Relaxed point defects in Na2SiS3 (Cmc21)

Each is one defect in a periodic cell, named by the atoms that it adds and removes. Nearby atoms may have rearranged, and its site needn't be the most stable one. Unless it was free, the lattice is the bulk crystal's, which may come from another functional.

P in place of one S atom (Na16PS23Si8, charge +1), loosely relaxed in r2SCAN:
48
Lattice="0 7.6444 -5.7955 0 7.6444 5.7955 12.9285 0 0" pbc="T T T"
Si 0.436 10.196 -3.41
Si 6.077 6.462 -3.263
S 2.372 9.475 -3.165
Na 1.248 6.865 -2.98
S 7.581 5.031 -2.918
S 4.143 5.775 -2.885
S 11.82 8.866 -2.879
Na 9.076 9.98 -2.912
Na 5.136 10.845 -2.934
Na 9.87 6.512 -2.579
S 12.132 4.872 -2.508
S 6.629 8.43 -2.52
S 1.557 2.839 -1.28
Na 2.816 8.854 -0.518
Si 6.82 1.17 -0.366
Si 12.43 5.21 -0.323
Si 6.708 8.794 -0.342
Si 12.873 12.554 -0.281
Na 3.674 5.166 -0.066
Na 11.477 0.436 0.024
S 5.441 2.717 -0.021
Na 7.921 4.495 0.034
S 1.121 6.537 -0.031
Na 11.746 8.561 0.041
S 8.64 9.491 -0.02
Na 7.751 12.158 0.003
Na 3.706 12.735 -0.039
S 10.865 12.931 0.043
S 1.202 14.215 -0.038
S 8.781 1.702 0.067
S 5.193 10.203 0.073
P 12.861 3.034 0.153
Na 3.4 0.849 0.26
S 10.58 5.963 0.263
S 6.2 6.798 0.371
S 6.041 14.542 0.368
S 0.857 10.808 0.817
Si 6.162 6.456 2.545
Na 1.407 6.911 2.84
Na 9.176 9.888 2.801
S 11.831 8.879 2.879
Si 0.064 10.595 2.872
Na 5.357 10.862 2.897
S 7.599 4.976 2.97
S 4.196 5.87 2.952
Na 10.377 5.885 3.053
S 0.16 4.487 3.335
S 6.751 8.429 3.263

One Si vacancy (Na24S36Si11), relaxed in r2SCAN:
71
Lattice="0 0 -11.5909 -12.9285 0 0 19.3928 11.4666 0" pbc="T T T"
Na 1.479 2.353 -11.589
Na -1.491 0.599 -11.455
S 1.684 5.136 -11.54
Na -3.683 5.373 -11.536
S 4.195 9.341 -11.469
S 7.527 10.45 -11.543
S -5.241 2.725 -11.265
S -1.468 3.416 -11.203
S 6.87 6.911 -11.157
S 13.408 10.635 -11.09
Na -7.441 2.43 -8.98
Na -3.396 2.91 -8.97
Si 6.745 6.438 -9.011
Si 12.94 10.273 -8.993
Na 2.238 5.732 -8.802
S 5.082 5.184 -8.717
Na 11.206 7.236 -8.749
S 10.886 10.109 -8.659
Na 7.897 10.656 -8.697
S 8.627 5.658 -8.564
S 14.034 8.519 -8.604
Na 3.746 9.488 -8.619
S -1.091 1.026 -8.469
S 0.452 2.388 -8.483
S 6.362 8.453 -8.255
S -0.344 4.321 -8.232
S -5.488 0.588 -8.15
Si -6.098 1.141 -6.112
Si 0.018 4.875 -6.139
Si 6.233 8.863 -6.088
S -8.092 1.819 -6.014
S -1.185 6.555 -5.924
Na 1.855 2.031 -5.775
Na 5.036 4.691 -5.845
S 2.066 5.128 -5.806
Na 10.565 10.284 -5.832
Na -2.241 0.696 -5.678
Na -3.78 5.3 -5.719
Na 1.454 7.966 -5.707
S 4.237 9.362 -5.7
S 7.647 10.385 -5.742
S -4.595 2.459 -5.575
S 6.799 6.886 -5.356
S -0.773 3.046 -5.28
S 13.467 10.615 -5.266
Si -0.274 2.751 -3.188
Si 6.721 6.431 -3.198
Si 12.879 10.333 -3.186
Na -8.322 1.943 -3.041
S 10.806 10.187 -2.964
S 1.749 2.246 -2.888
S 5.145 5.078 -2.894
Na 11.135 7.336 -2.897
Na 7.622 10.942 -2.9
Na 2.255 5.181 -2.827
S 8.64 5.721 -2.784
S 13.982 8.611 -2.768
Na 3.722 9.609 -2.814
S -1.578 1.194 -2.7
Na -3.93 2.889 -2.611
S -0.609 4.79 -2.55
S 6.329 8.463 -2.455
S -5.809 0.761 -2.337
Si -0.413 5.049 -0.352
Si -6.448 1.15 -0.276
Si 6.182 8.847 -0.291
S -8.48 1.622 -0.056
Na 5.337 4.504 -0.126
S 11.583 6.912 -0.007
Na 1.35 7.979 -0.005
Na 10.464 10.128 -0.046
